Relaxed structures: I41/amd Sn(100) on C2/m Sr2Ru3O10(100)

4 cells of Sn(100) on 2 of Sr2Ru3O10(100), with [01-1] along [001]; the film is strained by +1.1% and −3.8% in the plane and +1.6% along its normal. The learned potential PET-MAD placed the film on the substrate, for up to three pairs of terminations. DFT then relaxed up to 6 Å on each side of the interface, with the rest of the substrate held and the rest of the film rigid, and the same atoms of each slab alone.

The interface (O60Ru18Sn32Sr12), relaxed in r2SCAN+rVV10:
122
Lattice="0 6.5412 0 -11.0569 0 0 0 0 38.4" pbc="T T F"
O -11.044 2.201 6.536
O -5.515 2.201 6.536
Sr -8.285 2.149 6.668
Sr -2.756 2.149 6.668
O -11.049 6.142 6.787
O -5.521 6.142 6.787
O -8.286 6.132 6.979
O -2.757 6.132 6.979
O -9.68 3.977 8.003
O -6.888 3.977 8.004
O -4.152 3.977 8.003
O -1.36 3.977 8.004
Ru -9.801 5.96 8.218
Ru -6.768 5.96 8.217
Ru -4.272 5.96 8.218
Ru -1.24 5.96 8.217
Ru -11.05 2.687 8.257
Ru -5.522 2.687 8.257
O -9.636 1.33 8.538
O -6.932 1.329 8.534
O -4.107 1.33 8.538
O -1.403 1.329 8.534
O -8.285 5.72 9.371
O -2.756 5.72 9.371
O -11.048 5.767 9.695
O -5.52 5.767 9.695
O -11.046 2.801 10.065
O -5.518 2.801 10.065
Sr -8.287 3.208 10.104
Sr -2.759 3.208 10.104
Sr -5.528 0.801 11.706
Sr 0 0.801 11.706
O -8.293 1.257 11.715
O -2.764 1.257 11.715
O -8.293 4.651 12.098
O -2.764 4.651 12.098
O -5.528 4.701 12.365
O 0 4.701 12.365
O -9.665 2.652 13.472
O -6.92 2.652 13.472
O -4.136 2.652 13.472
O -1.392 2.652 13.472
Ru -8.293 1.327 13.565
Ru -2.764 1.327 13.565
Ru -9.559 4.597 13.565
Ru -7.027 4.597 13.565
Ru -4.03 4.597 13.565
Ru -1.498 4.597 13.565
O -9.665 0.001 13.659
O -6.92 0.001 13.659
O -4.136 0.001 13.659
O -1.392 0.001 13.659
O -5.528 4.493 14.765
O 0 4.493 14.765
O -8.293 4.543 15.032
O -2.764 4.543 15.032
O -8.293 1.396 15.415
O -2.764 1.396 15.415
Sr -5.528 1.852 15.425
Sr 0 1.852 15.425
Sr -8.288 6.003 16.959
Sr -2.762 6.001 16.962
O -11.05 6.201 16.956
O -5.522 6.2 16.966
O -11.048 3.455 17.441
O -5.52 3.452 17.449
O -8.281 3.64 17.778
O -2.76 3.634 17.771
O -9.652 1.337 18.633
O -6.92 1.335 18.639
O -4.123 1.334 18.647
O -1.397 1.335 18.633
Ru -11.054 0.035 18.691
Ru -5.522 0.032 18.701
Ru -9.805 3.264 18.912
Ru -6.765 3.261 18.921
Ru -4.277 3.261 18.918
Ru -1.238 3.26 18.91
O -9.767 5.242 19.526
O -6.803 5.236 19.54
O -4.234 5.24 19.531
O -1.281 5.237 19.519
O -8.287 3.009 20.317
O -2.753 3.01 20.314
Sr -8.289 0.492 20.439
O -11.051 3.045 20.445
Sr -2.757 0.488 20.451
O -5.52 3.04 20.457
O -5.538 0.495 20.989
O -0.017 0.498 20.958
Sn -11.054 5.024 21.397
Sn -5.523 5.016 21.412
Sn -2.752 3.713 22.326
Sn -8.296 3.753 22.315
Sn -0.04 1.95 22.442
Sn -5.511 1.951 22.467
Sn -8.388 0.767 23.775
Sn -2.694 0.389 23.86
Sn -0.625 0.218 26.006
Sn -6.332 0.537 25.996
Sn -3.493 2.224 26.013
Sn -9.433 2.257 26.04
Sn -6.378 3.579 26.036
Sn -0.946 3.78 26.048
Sn -8.949 5.247 25.98
Sn -3.902 5.27 25.985
Sn -6.232 0.32 28.992
Sn -0.982 0.512 28.989
Sn -8.996 1.956 28.992
Sn -3.747 2.148 28.989
Sn -0.703 3.591 28.992
Sn -6.511 3.783 28.989
Sn -3.467 5.226 28.992
Sn -9.275 5.418 28.989
Sn -0.732 0.341 31.955
Sn -6.472 0.488 31.961
Sn -3.496 1.977 31.955
Sn -9.236 2.123 31.961
Sn -6.26 3.612 31.955
Sn -0.944 3.758 31.961
Sn -9.024 5.247 31.955
Sn -3.708 5.394 31.961

The strained slab of I41/amd Sn(100) alone (Sn32), relaxed in r2SCAN+rVV10:
32
Lattice="0 6.5412 0 -11.0569 0 0 0 0 22.4" pbc="T T F"
Sn -6.402 0.353 6.772
Sn -0.991 0.483 6.769
Sn -9.165 1.987 6.77
Sn -3.755 2.117 6.769
Sn -0.874 3.623 6.772
Sn -6.519 3.754 6.769
Sn -3.637 5.258 6.771
Sn -9.284 5.387 6.769
Sn -0.884 0.362 9.705
Sn -6.51 0.469 9.707
Sn -3.649 1.996 9.705
Sn -9.273 2.104 9.706
Sn -6.412 3.633 9.705
Sn -0.981 3.74 9.707
Sn -9.177 5.266 9.705
Sn -3.745 5.375 9.707
Sn -6.322 0.314 12.688
Sn -1.073 0.506 12.685
Sn -9.086 1.949 12.688
Sn -3.837 2.141 12.685
Sn -0.793 3.585 12.688
Sn -6.601 3.777 12.685
Sn -3.558 5.22 12.688
Sn -9.365 5.412 12.685
Sn -0.822 0.335 15.651
Sn -6.562 0.481 15.657
Sn -3.586 1.97 15.651
Sn -9.326 2.117 15.657
Sn -6.35 3.606 15.651
Sn -1.034 3.752 15.657
Sn -9.114 5.241 15.651
Sn -3.798 5.387 15.657
